Relaxed structures: Fm-3m Cu(111) on R3m NiS(11-20)

9 cells of Cu(111) on 3 of NiS(11-20), with [2-31] along [1-10-4]; the film is strained by +3.8% and −0.7% in the plane and −0.8% along its normal. The learned potential PET-MAD placed the film on the substrate, for up to three pairs of terminations. DFT then relaxed up to 6 Å on each side of the interface, with the rest of the substrate held and the rest of the film rigid, and the same atoms of each slab alone.

The interface (54 Cu, 27 Ni and 27 S atoms), relaxed in r2SCAN+rVV10:
108
Lattice="-4.1568 5.4683 0 -5.196 -5.4683 0 0 0 38.4" pbc="T T F"
S -8.245 0.676 6.826
S -5.127 0.676 6.826
S -2.009 0.676 6.826
Ni -6.721 -0.761 7.459
Ni -3.603 -0.761 7.459
Ni -4.642 4.707 7.459
S -5.178 -1.934 8.379
S -2.06 -1.934 8.379
S -3.1 3.534 8.379
Ni -5.317 -4.089 8.581
Ni -6.356 1.38 8.581
Ni -3.238 1.38 8.581
Ni -6.226 -0.667 9.924
Ni -3.109 -0.667 9.924
Ni -4.148 4.801 9.924
S -7.893 0.946 10.145
S -4.776 0.946 10.145
S -1.658 0.946 10.145
S -5.789 -1.814 11.728
S -2.671 -1.814 11.728
S -3.71 3.654 11.728
Ni -4.16 -3.454 12.075
Ni -5.2 2.014 12.075
Ni -2.082 2.014 12.075
S -5.789 -4.574 13.321
Ni -7.278 -1.295 13.321
Ni -4.16 -1.295 13.321
S -6.828 0.894 13.321
S -3.71 0.894 13.321
Ni -5.2 4.174 13.321
Ni -4.16 -3.454 14.568
Ni -5.2 2.014 14.568
Ni -2.082 2.014 14.568
S -5.792 -1.818 14.919
S -2.667 -1.825 14.938
S -3.715 3.647 14.934
S -7.873 0.909 16.444
S -4.756 0.922 16.463
S -1.641 0.914 16.467
Ni -6.267 -0.705 16.793
Ni -3.118 -0.716 16.837
Ni -4.178 4.762 16.823
Ni -5.2 -3.999 17.987
Ni -6.258 1.451 18.013
Ni -3.139 1.457 18.011
S -4.813 -1.834 18.057
S -2.776 3.631 18.175
S -5.89 3.643 18.258
Ni -6.28 -0.738 19.286
Ni -3.273 -0.704 19.34
Ni -4.251 4.808 19.323
S -4.737 0.927 19.629
S -7.816 0.96 19.613
S -1.552 1.1 19.688
Cu -6.496 -2.666 21.371
Cu -3.897 -3.244 21.486
Cu -2.172 -1.484 21.489
Cu -4.754 -0.904 21.455
Cu -7.307 -0.289 21.536
Cu -3.829 3.418 21.489
Cu -0.468 0.326 21.62
Cu -3.017 0.924 21.565
Cu -5.514 1.605 21.613
Cu -5.362 -3.63 23.516
Cu -3.623 -1.821 23.498
Cu -6.168 -1.234 23.486
Cu -6.984 1.212 23.543
Cu -2.699 2.425 23.508
Cu -8.707 -0.617 23.567
Cu -1.904 -0.008 23.586
Cu -4.431 0.583 23.57
Cu -5.24 3.047 23.552
Cu -5.056 -2.19 25.55
Cu -7.588 -1.594 25.562
Cu -3.326 -0.38 25.582
Cu -5.869 0.229 25.564
Cu -8.408 0.849 25.571
Cu -1.59 1.461 25.571
Cu -4.129 2.061 25.572
Cu -6.679 2.67 25.567
Cu -4.938 4.486 25.588
Cu -3.938 -3.153 27.595
Cu -6.478 -2.545 27.595
Cu -2.206 -1.33 27.595
Cu -4.746 -0.722 27.595
Cu -7.287 -0.115 27.595
Cu -0.474 0.493 27.595
Cu -3.014 1.101 27.595
Cu -5.555 1.708 27.595
Cu -3.823 3.531 27.595
Cu -5.372 -3.517 29.606
Cu -3.64 -1.694 29.606
Cu -6.18 -1.087 29.606
Cu -8.72 -0.479 29.606
Cu -1.908 0.128 29.606
Cu -4.448 0.736 29.606
Cu -6.988 1.344 29.606
Cu -2.716 2.559 29.606
Cu -5.256 3.166 29.606
Cu -5.074 -2.065 31.607
Cu -7.614 -1.458 31.607
Cu -3.342 -0.243 31.607
Cu -5.882 0.365 31.607
Cu -8.422 0.973 31.607
Cu -1.61 1.58 31.607
Cu -4.15 2.188 31.607
Cu -6.69 2.795 31.607
Cu -4.958 4.618 31.607

The slab of R3m NiS(11-20) alone (27 Ni and 27 S atoms), relaxed in r2SCAN+rVV10:
54
Lattice="-4.1568 5.4683 0 -5.196 -5.4683 0 0 0 26.88" pbc="T T F"
S -8.245 0.676 6.926
S -5.127 0.676 6.926
S -2.009 0.676 6.926
Ni -6.721 -0.761 7.559
Ni -3.603 -0.761 7.559
Ni -4.642 4.707 7.559
S -5.178 -1.934 8.479
S -2.06 -1.934 8.479
S -3.1 3.534 8.479
Ni -5.317 -4.089 8.681
Ni -6.356 1.38 8.681
Ni -3.238 1.38 8.681
Ni -6.226 -0.667 10.024
Ni -3.109 -0.667 10.024
Ni -4.148 4.801 10.024
S -7.893 0.946 10.245
S -4.776 0.946 10.245
S -1.658 0.946 10.245
S -5.789 -1.814 11.828
S -2.671 -1.814 11.828
S -3.71 3.654 11.828
Ni -4.16 -3.454 12.174
Ni -5.2 2.014 12.174
Ni -2.082 2.014 12.174
S -5.789 -4.574 13.421
Ni -7.278 -1.295 13.421
Ni -4.16 -1.295 13.421
S -6.828 0.894 13.421
S -3.71 0.894 13.421
Ni -5.2 4.174 13.421
Ni -4.16 -3.454 14.668
Ni -5.2 2.014 14.668
Ni -2.082 2.014 14.668
S -5.792 -1.819 15.018
S -2.675 -1.819 15.018
S -3.714 3.65 15.018
S -7.912 0.925 16.588
S -4.794 0.925 16.588
S -1.676 0.927 16.588
Ni -6.301 -0.678 16.844
Ni -3.181 -0.677 16.842
Ni -4.225 4.791 16.844
Ni -5.351 -4.08 18.138
Ni -6.389 1.388 18.136
Ni -3.272 1.389 18.136
S -5.177 -1.912 18.372
S -2.058 -1.912 18.37
S -3.098 3.557 18.371
Ni -6.715 -0.734 19.326
Ni -3.596 -0.734 19.325
Ni -4.636 4.734 19.326
S -8.241 0.735 19.897
S -5.122 0.735 19.896
S -2.004 0.736 19.895

The strained slab of Fm-3m Cu(111) alone (54 Cu atoms), relaxed in r2SCAN+rVV10:
54
Lattice="-4.1568 5.4683 0 -5.196 -5.4683 0 0 0 24" pbc="T T F"
Cu -3.937 -3.276 6.95
Cu -6.478 -2.669 6.949
Cu -2.205 -1.453 6.95
Cu -4.746 -0.846 6.95
Cu -7.286 -0.239 6.95
Cu -0.473 0.369 6.95
Cu -3.014 0.976 6.95
Cu -5.554 1.584 6.95
Cu -3.823 3.407 6.95
Cu -5.377 -3.631 8.953
Cu -3.645 -1.808 8.953
Cu -6.185 -1.2 8.953
Cu -8.727 -0.593 8.953
Cu -1.913 0.015 8.953
Cu -4.454 0.622 8.953
Cu -6.995 1.229 8.953
Cu -2.722 2.445 8.953
Cu -5.263 3.052 8.953
Cu -5.073 -2.179 10.984
Cu -7.613 -1.571 10.984
Cu -3.341 -0.356 10.984
Cu -5.881 0.252 10.984
Cu -8.422 0.859 10.984
Cu -1.609 1.467 10.984
Cu -4.149 2.075 10.984
Cu -6.689 2.682 10.984
Cu -4.958 4.504 10.984
Cu -3.962 -3.132 13.009
Cu -6.502 -2.525 13.009
Cu -2.23 -1.31 13.009
Cu -4.77 -0.702 13.009
Cu -7.31 -0.094 13.009
Cu -0.498 0.513 13.009
Cu -3.038 1.121 13.009
Cu -5.578 1.728 13.009
Cu -3.846 3.551 13.009
Cu -5.395 -3.497 15.021
Cu -3.663 -1.674 15.021
Cu -6.204 -1.066 15.021
Cu -8.744 -0.459 15.021
Cu -1.931 0.149 15.021
Cu -4.472 0.756 15.021
Cu -7.012 1.364 15.021
Cu -2.739 2.579 15.021
Cu -5.28 3.187 15.021
Cu -4.289 -4.475 17.021
Cu -2.557 -2.653 17.021
Cu -5.097 -2.045 17.021
Cu -7.638 -1.438 17.021
Cu -0.825 -0.83 17.021
Cu -3.365 -0.222 17.021
Cu -5.906 0.385 17.021
Cu -1.633 1.6 17.021
Cu -4.173 2.208 17.021

The interface (54 Cu, 27 Ni and 27 S atoms), relaxed in r2SCAN+rVV10:
108
Lattice="-4.1568 5.4683 0 -5.196 -5.4683 0 0 0 38.4" pbc="T T F"
S -5.139 -4.562 6.783
S -6.178 0.907 6.783
S -3.061 0.907 6.783
Ni -7.775 -0.535 7.543
Ni -4.657 -0.535 7.543
Ni -1.539 -0.535 7.543
Ni -7.658 1.765 8.168
Ni -4.541 1.765 8.168
Ni -1.423 1.765 8.168
S -6.236 -1.649 8.493
S -3.119 -1.649 8.493
S -4.158 3.82 8.493
S -7.789 0.944 10.181
S -4.671 0.944 10.181
S -1.554 0.944 10.181
Ni -6.269 -0.72 10.516
Ni -3.151 -0.72 10.516
Ni -4.19 4.749 10.516
Ni -5.2 -4.029 11.749
S -7.867 -1.84 11.749
S -4.75 -1.84 11.749
Ni -6.239 1.44 11.749
Ni -3.121 1.44 11.749
S -5.789 3.628 11.749
Ni -6.239 -0.72 12.995
Ni -3.121 -0.72 12.995
Ni -4.16 4.748 12.995
S -7.867 0.92 13.342
S -4.75 0.92 13.342
S -1.632 0.92 13.342
S -5.806 -1.826 14.876
S -2.682 -1.819 14.887
S -3.727 3.659 14.893
Ni -4.185 -3.442 15.236
Ni -5.216 2.016 15.233
Ni -2.118 2.019 15.233
S -5.837 -4.574 16.497
Ni -7.288 -1.287 16.459
Ni -4.16 -1.29 16.471
S -6.86 0.905 16.484
S -3.751 0.898 16.507
Ni -5.22 4.165 16.472
Ni -4.201 -3.429 17.723
Ni -5.26 2.015 17.73
Ni -2.129 2.041 17.713
S -5.755 -1.82 18.027
S -2.642 -1.805 18.123
S -3.745 3.65 18.12
Ni -6.506 -0.562 19.587
Ni -0.461 -0.352 19.575
Ni -3.03 -0.305 19.597
S -4.927 0.853 19.663
S -8.096 0.951 19.691
S -1.774 1.387 19.841
Cu -4.091 -3.103 21.549
Cu -6.689 -2.452 21.512
Cu -2.34 -1.33 21.645
Cu -4.903 -0.743 21.575
Cu -5.719 1.747 21.62
Cu -4.04 3.604 21.602
Cu -7.537 -0.099 21.73
Cu -3.243 1.166 21.655
Cu -0.688 0.544 21.794
Cu -3.836 -1.65 23.612
Cu -6.363 -1.045 23.622
Cu -2.905 2.619 23.624
Cu -5.562 -3.436 23.654
Cu -8.93 -0.436 23.713
Cu -2.136 0.181 23.699
Cu -4.647 0.777 23.661
Cu -7.187 1.412 23.654
Cu -5.443 3.2 23.652
Cu -4.456 -4.434 25.695
Cu -2.731 -2.614 25.681
Cu -5.262 -2.007 25.677
Cu -7.795 -1.414 25.684
Cu -0.999 -0.808 25.699
Cu -3.543 -0.197 25.692
Cu -6.077 0.419 25.678
Cu -1.802 1.641 25.689
Cu -4.336 2.243 25.686
Cu -4.144 -2.972 27.713
Cu -6.684 -2.364 27.713
Cu -2.411 -1.149 27.713
Cu -4.952 -0.542 27.713
Cu -7.492 0.066 27.713
Cu -0.679 0.674 27.713
Cu -3.22 1.281 27.713
Cu -5.76 1.889 27.713
Cu -4.028 3.711 27.713
Cu -5.577 -3.336 29.725
Cu -3.845 -1.514 29.725
Cu -6.385 -0.906 29.725
Cu -8.925 -0.298 29.725
Cu -2.113 0.309 29.725
Cu -4.653 0.917 29.725
Cu -7.193 1.524 29.725
Cu -2.921 2.739 29.725
Cu -5.461 3.347 29.725
Cu -4.471 -4.315 31.725
Cu -2.739 -2.492 31.725
Cu -5.279 -1.885 31.725
Cu -7.819 -1.277 31.725
Cu -1.007 -0.669 31.725
Cu -3.547 -0.062 31.725
Cu -6.087 0.546 31.725
Cu -1.815 1.761 31.725
Cu -4.355 2.368 31.725

The slab of R3m NiS(11-20) alone (27 Ni and 27 S atoms), relaxed in r2SCAN+rVV10:
54
Lattice="-4.1568 5.4683 0 -5.196 -5.4683 0 0 0 26.88" pbc="T T F"
S -5.139 -4.562 6.976
S -6.178 0.907 6.976
S -3.061 0.907 6.976
Ni -7.775 -0.535 7.737
Ni -4.657 -0.535 7.737
Ni -1.539 -0.535 7.737
Ni -7.658 1.765 8.361
Ni -4.541 1.765 8.361
Ni -1.423 1.765 8.361
S -6.236 -1.649 8.687
S -3.119 -1.649 8.687
S -4.158 3.82 8.687
S -7.789 0.944 10.374
S -4.671 0.944 10.374
S -1.554 0.944 10.374
Ni -6.269 -0.72 10.71
Ni -3.151 -0.72 10.71
Ni -4.19 4.749 10.71
Ni -5.2 -4.029 11.942
S -7.867 -1.84 11.942
S -4.75 -1.84 11.942
Ni -6.239 1.44 11.942
Ni -3.121 1.44 11.942
S -5.789 3.628 11.942
Ni -6.239 -0.72 13.189
Ni -3.121 -0.72 13.189
Ni -4.16 4.748 13.189
S -7.867 0.92 13.536
S -4.75 0.92 13.536
S -1.632 0.92 13.536
S -5.773 -1.825 15.081
S -2.656 -1.825 15.081
S -3.695 3.644 15.081
Ni -4.169 -3.471 15.432
Ni -5.209 1.998 15.431
Ni -2.091 1.998 15.431
Ni -7.216 -1.312 16.629
Ni -4.099 -1.312 16.63
Ni -5.138 4.157 16.63
S -6.926 0.877 16.71
S -3.809 0.877 16.71
S -0.691 0.877 16.71
Ni -4.298 -3.527 17.906
Ni -5.337 1.942 17.906
Ni -2.219 1.942 17.906
S -5.547 -1.696 18.322
S -2.429 -1.696 18.322
S -3.469 3.772 18.322
Ni -7.034 -0.14 18.993
Ni -3.916 -0.14 18.993
Ni -0.799 -0.14 18.994
S -4.407 -4.447 19.925
S -5.447 1.021 19.925
S -2.329 1.021 19.925

The interface (54 Cu, 27 Ni and 27 S atoms), relaxed in r2SCAN+rVV10:
108
Lattice="-4.1568 5.4683 0 -5.196 -5.4683 0 0 0 38.4" pbc="T T F"
S -6.549 -1.843 6.871
S -3.431 -1.843 6.871
S -4.47 3.625 6.871
Ni -5.018 -3.159 7.524
Ni -6.057 2.309 7.524
Ni -2.939 2.309 7.524
S -7.66 0.957 8.424
S -4.542 0.957 8.424
S -1.425 0.957 8.424
Ni -6.37 -0.826 8.839
Ni -3.253 -0.826 8.839
Ni -4.292 4.643 8.839
Ni -5.136 -4.042 10.088
S -7.949 -1.842 10.123
S -4.831 -1.842 10.123
Ni -6.175 1.426 10.088
Ni -3.057 1.426 10.088
S -5.871 3.626 10.123
Ni -6.276 -0.707 11.335
Ni -3.158 -0.707 11.335
Ni -4.197 4.761 11.335
S -7.867 0.92 11.684
S -4.75 0.92 11.684
S -1.632 0.92 11.684
S -5.789 -1.814 13.233
S -2.671 -1.814 13.233
S -3.71 3.654 13.233
Ni -4.16 -3.454 13.58
Ni -5.2 2.014 13.58
Ni -2.082 2.014 13.58
S -5.786 -4.574 14.837
Ni -7.282 -1.297 14.821
Ni -4.163 -1.301 14.824
S -6.83 0.895 14.842
S -3.706 0.894 14.829
Ni -5.209 4.17 14.818
Ni -4.17 -3.456 16.079
Ni -5.202 2.013 16.066
Ni -2.094 2.014 16.064
S -5.794 -1.816 16.419
S -2.679 -1.821 16.432
S -3.724 3.67 16.414
S -7.898 0.924 18.038
S -4.748 0.881 17.954
S -1.65 0.895 17.982
Ni -6.294 -0.669 18.34
Ni -3.167 -0.688 18.368
Ni -4.249 4.812 18.364
Ni -5.285 -3.901 19.426
S -7.923 -1.819 19.359
Ni -6.206 1.494 19.394
Ni -3.146 1.52 19.396
S -4.817 -1.751 19.51
S -5.846 3.612 19.508
Cu -3.594 -0.514 21.226
Cu -6.131 -0.042 21.381
Cu -1.783 1.219 21.438
Cu -4.476 1.814 21.44
Cu -7.873 -1.882 21.541
Cu -8.589 0.565 21.484
Cu -6.954 2.419 21.518
Cu -5.221 4.322 21.505
Cu -5.271 -2.481 21.559
Cu -4.985 -0.956 23.446
Cu -3.274 0.865 23.406
Cu -4.189 -3.42 23.539
Cu -6.726 -2.8 23.526
Cu -2.51 -1.546 23.464
Cu -7.516 -0.396 23.495
Cu -0.716 0.246 23.492
Cu -5.833 1.448 23.48
Cu -4.115 3.283 23.501
Cu -5.625 -3.779 25.537
Cu -3.895 -1.941 25.522
Cu -6.416 -1.336 25.528
Cu -2.168 -0.113 25.5
Cu -4.692 0.487 25.494
Cu -7.236 1.076 25.529
Cu -2.975 2.303 25.512
Cu -5.525 2.917 25.512
Cu -3.772 4.738 25.525
Cu -4.502 -4.727 27.544
Cu -2.77 -2.904 27.544
Cu -5.31 -2.297 27.544
Cu -7.851 -1.689 27.544
Cu -1.038 -1.082 27.544
Cu -3.578 -0.474 27.544
Cu -6.119 0.134 27.544
Cu -1.846 1.349 27.544
Cu -4.387 1.956 27.544
Cu -4.203 -3.269 29.556
Cu -6.744 -2.661 29.556
Cu -2.471 -1.446 29.556
Cu -5.012 -0.838 29.556
Cu -7.552 -0.231 29.556
Cu -0.739 0.377 29.556
Cu -3.28 0.984 29.556
Cu -5.82 1.592 29.556
Cu -4.088 3.415 29.556
Cu -5.637 -3.64 31.556
Cu -3.905 -1.817 31.556
Cu -6.446 -1.21 31.556
Cu -2.173 0.006 31.556
Cu -4.714 0.613 31.556
Cu -7.254 1.221 31.556
Cu -2.982 2.436 31.556
Cu -5.522 3.044 31.556
Cu -3.79 4.866 31.556

The slab of R3m NiS(11-20) alone (27 Ni and 27 S atoms), relaxed in r2SCAN+rVV10:
54
Lattice="-4.1568 5.4683 0 -5.196 -5.4683 0 0 0 26.88" pbc="T T F"
S -6.549 -1.843 6.935
S -3.431 -1.843 6.935
S -4.47 3.625 6.935
Ni -5.018 -3.159 7.588
Ni -6.057 2.309 7.588
Ni -2.939 2.309 7.588
S -7.66 0.957 8.488
S -4.542 0.957 8.488
S -1.425 0.957 8.488
Ni -6.37 -0.826 8.904
Ni -3.253 -0.826 8.904
Ni -4.292 4.643 8.904
Ni -5.136 -4.042 10.152
S -7.949 -1.842 10.187
S -4.831 -1.842 10.187
Ni -6.175 1.426 10.152
Ni -3.057 1.426 10.152
S -5.871 3.626 10.187
Ni -6.276 -0.707 11.399
Ni -3.158 -0.707 11.399
Ni -4.197 4.761 11.399
S -7.867 0.92 11.748
S -4.75 0.92 11.748
S -1.632 0.92 11.748
S -5.789 -1.814 13.297
S -2.671 -1.814 13.297
S -3.71 3.654 13.297
Ni -4.16 -3.454 13.644
Ni -5.2 2.014 13.644
Ni -2.082 2.014 13.644
S -5.821 -4.574 14.916
Ni -7.247 -1.287 14.891
Ni -4.137 -1.284 14.903
S -6.856 0.898 14.916
S -3.746 0.9 14.924
Ni -5.168 4.183 14.904
Ni -4.197 -3.443 16.125
Ni -5.257 2.026 16.137
Ni -2.131 2.024 16.112
S -5.707 -1.812 16.475
S -2.581 -1.767 16.457
S -3.603 3.675 16.47
S -2.082 1.104 18.143
S -8.311 1.068 18.157
S -5.234 1.074 18.178
Ni -2.491 -0.945 18.439
Ni -8.505 -1.036 18.492
Ni -5.808 -1.006 18.512
Ni -6.753 2.257 19.076
Ni -5.671 -3.293 19.173
Ni -3.628 2.184 19.166
S -4.128 -1.714 19.754
S -5.101 3.748 19.773
S -7.208 -1.951 20
